Relaxed surfaces of MnAl3Hf2 (R-3m)

Miller indices refer to the conventional cell with roughly a = 5.2 Å, c = 12.8 Å. A slab's termination, or an adsorbate's site, needn't be the most stable one. Unless it was free, the lattice is the bulk crystal's, which may come from another functional.

A (10-11) slab (12 Al, 8 Hf and 4 Mn atoms, net moment 0.3 μB), relaxed in r2SCAN with the first 12 atoms held:
24
Lattice="5.2243 0 0 -2.5775 4.5442 0 0 0 30.5351" pbc="T T F"
Hf 1.289 2.292 11.777
Al -1.294 3.797 12.333
Hf 3.925 0.757 12.888
Mn -0.007 3.047 14.447
Al 1.278 0.776 14.478
Al 2.602 3.05 14.478
Hf 3.864 0.792 16.057
Al 1.273 2.301 16.611
Hf -1.317 3.81 17.165
Al -0.055 1.553 18.745
Al 1.269 3.826 18.745
Mn 2.554 1.555 18.776
Hf -1.276 3.786 7.742
Al 3.93 0.754 7.84
Hf 1.341 2.262 8.676
Al 2.643 0.004 10.194
Al 3.947 2.243 10.194
Mn -2.558 4.533 10.15
Hf -1.38 3.847 20.319
Al 3.853 0.799 20.89
Hf 1.273 2.302 21.497
Al 2.536 0.024 23.002
Mn 5.165 0.035 23.022
Al 3.877 2.327 23.002

A (10-11) slab (12 Al, 8 Hf and 4 Mn atoms, net moment 2.8 μB), relaxed in r2SCAN with the first 12 atoms held:
24
Lattice="5.2243 0 0 -2.5775 4.5442 0 0 0 30.5563" pbc="T T F"
Hf 3.864 0.792 11.78
Al 1.273 2.301 12.334
Hf -1.317 3.81 12.888
Al -0.055 1.553 14.468
Mn 2.554 1.555 14.499
Al 1.269 3.826 14.468
Hf -1.379 3.846 16.057
Al 3.841 0.806 16.613
Hf 1.258 2.31 17.169
Mn 5.127 0.057 18.727
Al 2.512 0.059 18.758
Al 3.835 2.33 18.758
Hf 1.288 2.293 7.754
Al -1.309 3.805 7.845
Hf 3.905 0.768 8.673
Mn 0.012 3.036 10.124
Al 1.289 0.748 10.2
Al 2.633 3.054 10.2
Hf 1.193 2.348 20.335
Al -1.406 3.862 20.888
Hf 3.815 0.821 21.479
Al 1.196 0.85 23.001
Mn -0.087 3.094 23.029
Al 2.497 3.084 23.001

A (11-23) slab (36 Al, 24 Hf and 12 Mn atoms), relaxed in r2SCAN:
72
Lattice="5.2243 0 0 0.1104 17.3947 0 0 0 28.4134" pbc="T T F"
Al 3.847 6.745 7.639
Hf 1.37 2.768 8.488
Al 3.976 4.373 8.504
Al 0.068 8.663 8.535
Hf 4.021 11.558 8.51
Al 1.427 13.244 8.525
Al 2.723 17.264 8.558
Mn 2.733 8.729 8.691
Mn 0.176 17.301 8.677
Hf 1.361 5.924 8.925
Hf 4.041 14.587 9.048
Al 3.951 1.944 9.708
Al 1.388 10.71 9.704
Hf 3.964 6.726 10.618
Hf 1.387 15.417 10.626
Mn 2.635 3.906 10.777
Al 5.241 3.954 10.824
Al 1.349 8.303 10.846
Mn 5.289 12.623 10.794
Al 2.663 12.676 10.866
Al 4.003 16.981 10.878
Hf 1.36 1.159 11.066
Hf 4.027 9.891 11.076
Al 1.382 5.909 11.95
Al 4.041 14.605 12.008
Hf 3.952 1.97 12.822
Hf 1.398 10.669 12.828
Al 1.375 3.536 13.059
Mn 0.089 7.904 13.089
Al 2.691 7.888 13.089
Al 4.042 12.232 13.085
Al 0.14 16.578 13.111
Mn 2.758 16.605 13.127
Hf 4.015 5.098 13.349
Hf 1.457 13.797 13.388
Al 1.363 1.16 14.206
Al 4.031 9.857 14.207
Hf 1.38 5.917 15.025
Hf 4.046 14.616 15.064
Mn 0.078 3.109 15.286
Al 2.696 3.136 15.302
Al 4.019 7.482 15.329
Al 0.145 11.826 15.325
Mn 2.747 11.809 15.325
Al 1.462 16.178 15.354
Hf 3.998 0.349 15.591
Hf 1.438 9.046 15.586
Al 4.02 5.109 16.405
Al 1.455 13.805 16.464
Hf 1.366 1.161 17.347
Hf 4.034 9.823 17.339
Al 4.058 2.733 17.535
Al 0.174 7.038 17.548
Mn 2.773 7.091 17.62
Al 1.488 11.411 17.568
Mn 0.202 15.808 17.636
Al 2.82 15.76 17.589
Hf 1.449 4.297 17.787
Hf 4.097 12.988 17.796
Al 3.999 0.375 18.704
Al 1.45 9.003 18.711
Hf 4.02 5.127 19.365
Hf 1.476 13.79 19.489
Mn 2.661 2.413 19.736
Mn 0.105 10.985 19.724
Al 0.114 2.449 19.854
Al 1.41 6.469 19.888
Hf 4.041 8.155 19.904
Al 2.77 11.051 19.879
Al 4.085 15.341 19.909
Hf 1.467 16.945 19.924
Al 4.214 12.97 20.775

A (01-12) slab (36 Al, 24 Hf and 12 Mn atoms), relaxed in r2SCAN with the first 24 atoms held:
72
Lattice="5.2243 0 0 0.0411 21.0156 0 0 0 25.1726" pbc="T T F"
Al 2.702 5.229 11.211
Mn 0.093 5.255 11.227
Mn 0.097 10.466 11.201
Al 2.712 10.492 11.217
Al 2.723 15.737 11.211
Mn 0.113 15.763 11.227
Mn 0.118 20.974 11.201
Al 2.733 21 11.217
Hf 1.387 2.615 12.157
Hf 1.389 7.867 12.162
Hf 1.407 13.123 12.157
Hf 1.41 18.375 12.162
Al 4.02 1.288 13.064
Al 4.025 3.911 13.061
Al 4.031 6.542 13.064
Al 4.036 9.173 13.068
Al 4.041 11.796 13.064
Al 4.046 14.419 13.061
Al 4.051 17.05 13.064
Al 4.057 19.681 13.068
Hf 1.448 5.217 13.967
Hf 1.45 10.469 13.972
Hf 1.468 15.724 13.967
Hf 1.471 20.977 13.972
Mn 2.686 2.62 7.517
Al 5.204 2.619 7.501
Mn 2.703 7.864 7.522
Al 5.221 7.876 7.49
Mn 2.707 13.127 7.517
Al 5.224 13.127 7.501
Mn 2.724 18.372 7.522
Al 5.242 18.383 7.49
Hf 4.035 0 8.533
Hf 4.041 5.244 8.547
Hf 4.055 10.508 8.533
Hf 4.061 15.752 8.547
Al 1.352 1.317 9.4
Al 1.349 3.917 9.396
Al 1.361 6.565 9.392
Al 1.382 9.171 9.383
Al 1.372 11.824 9.4
Al 1.37 14.425 9.396
Al 1.381 17.073 9.392
Al 1.403 19.679 9.383
Hf 4.017 7.866 10.245
Hf 4.038 18.374 10.245
Hf 3.994 2.605 10.261
Hf 4.015 13.113 10.261
Al 0.167 2.593 14.905
Al 0.181 7.857 14.906
Al 0.187 13.101 14.905
Al 0.202 18.365 14.906
Mn 2.76 2.634 14.963
Mn 2.778 7.816 14.965
Mn 2.78 13.142 14.963
Mn 2.799 18.324 14.965
Hf 4.032 5.222 15.88
Hf 4.05 10.483 15.886
Hf 4.053 15.729 15.88
Hf 4.07 20.991 15.886
Al 1.457 1.25 16.814
Al 1.445 3.939 16.839
Al 1.444 6.507 16.83
Al 1.462 9.194 16.825
Al 1.478 11.758 16.814
Al 1.465 14.447 16.839
Al 1.464 17.015 16.83
Al 1.483 19.701 16.825
Hf 4.049 2.585 17.438
Hf 4.057 7.855 17.442
Hf 4.07 13.092 17.438
Hf 4.078 18.363 17.442

A (11-20) slab (48 Al, 32 Hf and 16 Mn atoms), relaxed in r2SCAN:
96
Lattice="9.0287 0 0 -2.855 17.1149 0 0 0 25.5165" pbc="T T F"
Al -0.508 4.511 7.586
Al 0.624 8.325 7.586
Al 2.579 13.069 7.586
Al 3.711 16.882 7.586
Al 7.543 2.139 8.612
Al 1.601 10.697 8.612
Mn 6.104 4.297 8.814
Al 4.572 6.418 8.781
Mn 3.041 8.539 8.814
Mn 0.162 12.854 8.814
Al -1.37 14.976 8.781
Mn 6.128 17.097 8.814
Hf 4.607 1.535 8.96
Hf 1.45 2.744 8.96
Hf 1.566 5.904 8.969
Hf 7.579 6.933 8.969
Hf -1.334 10.092 8.96
Hf 4.537 11.301 8.96
Hf 4.652 14.461 8.969
Hf 1.637 15.49 8.969
Al 2.278 0.029 9.996
Al 3.78 4.25 9.996
Al 5.365 8.586 9.996
Al 6.866 12.807 9.996
Al 6.767 0.029 10.179
Al -0.709 4.25 10.179
Al 0.825 8.586 10.179
Al 2.378 12.808 10.179
Mn 4.511 0.031 11.446
Hf 0.044 1.59 11.427
Al 3.029 2.139 11.44
Hf 6.014 2.688 11.427
Mn 1.546 4.248 11.446
Hf 6.087 5.87 11.428
Hf 3.058 6.966 11.428
Mn -1.43 8.588 11.446
Hf 3.131 10.148 11.427
Al 6.116 10.697 11.44
Hf 0.072 11.246 11.427
Mn 4.633 12.805 11.446
Hf 0.145 14.428 11.428
Hf 6.145 15.523 11.428
Al 0.058 6.418 11.5
Al 3.145 14.976 11.5
Al 3.81 4.287 12.71
Al 5.334 8.549 12.71
Al -2.131 12.845 12.71
Al -0.608 17.106 12.71
Al -0.704 4.287 12.807
Al 0.82 8.549 12.807
Al 2.383 12.845 12.807
Al 3.907 17.106 12.807
Al 4.572 6.418 14.016
Al -1.37 14.976 14.016
Mn -0.003 0.031 14.071
Hf 4.558 1.59 14.09
Al 7.543 2.139 14.076
Hf 1.499 2.688 14.09
Mn 6.061 4.248 14.071
Hf 1.572 5.87 14.088
Hf 7.572 6.966 14.088
Mn 3.084 8.588 14.071
Hf -1.384 10.148 14.09
Al 1.601 10.697 14.076
Hf 4.586 11.246 14.09
Mn 0.119 12.805 14.071
Hf 4.659 14.428 14.088
Hf 1.631 15.523 14.088
Al 2.253 0.029 15.337
Al 3.805 4.25 15.337
Al 5.339 8.586 15.337
Al -2.137 12.808 15.337
Al 6.793 0.029 15.521
Al 8.294 4.25 15.521
Al 0.851 8.586 15.521
Al 2.352 12.807 15.521
Hf 6.08 5.904 16.548
Hf 3.065 6.933 16.548
Hf 0.138 14.461 16.548
Hf 6.152 15.49 16.548
Hf 0.093 1.535 16.557
Hf 5.965 2.744 16.557
Hf 3.18 10.092 16.557
Hf 0.023 11.301 16.557
Mn 1.589 4.297 16.702
Al 0.058 6.418 16.735
Mn 7.555 8.539 16.702
Mn 4.676 12.854 16.702
Al 3.145 14.976 16.735
Mn 1.613 17.097 16.702
Al 3.029 2.139 16.905
Al 6.116 10.697 16.905
Al 4.006 4.511 17.931
Al 5.138 8.325 17.931
Al -1.935 13.069 17.931
Al -0.804 16.882 17.931

A (21-31) slab (36 Al, 24 Hf and 12 Mn atoms), relaxed in r2SCAN:
72
Lattice="5.2243 0 0 0.2492 22.8038 0 0 0 25.2317" pbc="T T F"
Al 4.18 17.927 7.632
Hf 1.242 1.42 8.027
Hf 4.003 12.78 8.034
Mn 2.662 4.19 8.34
Al 5.265 4.175 8.319
Al 3.998 9.739 8.313
Al 2.811 15.601 8.291
Al 1.462 21.147 8.306
Mn 0.187 15.622 8.352
Hf 4.02 6.908 9.147
Al 1.44 13.516 9.137
Hf 1.52 18.276 9.05
Al 3.912 2.107 9.17
Hf 1.387 8.745 9.525
Hf 4.108 20.111 9.464
Mn 0.007 0.015 10.008
Al 1.37 5.776 9.951
Mn 2.75 11.408 10.017
Al 0.124 11.358 10.122
Al 4.089 17.086 10.071
Al 2.856 22.744 10.09
Hf 1.354 2.654 10.669
Hf 4.121 14.055 10.668
Al 4.004 9.309 10.929
Al 1.498 20.691 10.899
Hf 3.968 4.559 11.103
Hf 1.484 15.932 11.117
Al 3.934 1.502 11.743
Al 2.68 7.205 11.792
Mn 5.297 7.185 11.758
Al 1.474 12.911 11.753
Mn 2.798 18.581 11.783
Al 5.413 18.601 11.771
Hf 1.424 9.898 12.4
Hf 4.134 21.281 12.377
Al 1.363 5.103 12.616
Al 4.1 16.504 12.616
Hf 1.302 0.307 12.832
Hf 4.066 11.728 12.856
Al 0.047 3.001 13.439
Mn 2.653 3.02 13.474
Al 4.017 8.704 13.489
Mn 0.178 14.428 13.45
Al 2.787 14.407 13.462
Al 1.501 20.098 13.48
Hf 3.983 5.647 14.129
Hf 1.491 17.076 14.115
Al 3.947 0.897 14.303
Al 1.478 12.318 14.334
Hf 1.372 7.551 14.563
Hf 4.078 18.953 14.564
Al 0.12 10.265 15.142
Al 2.852 21.652 15.11
Mn 2.719 10.19 15.224
Al 4.111 15.922 15.162
Mn 5.451 21.603 15.217
Al 1.356 4.431 15.28
Hf 1.34 1.462 15.708
Hf 4.092 12.898 15.769
Hf 3.93 3.298 16.085
Al 4.039 8.098 16.062
Al 1.536 19.492 16.095
Hf 1.456 14.733 16.183
Al 3.953 0.467 16.919
Al 2.685 6.031 16.913
Mn 5.288 6.016 16.891
Al 1.514 11.863 16.927
Mn 2.788 17.386 16.882
Al 5.389 17.407 16.941
Hf 1.484 8.785 17.205
Hf 4.198 20.23 17.198
Al 4.02 15.081 17.601
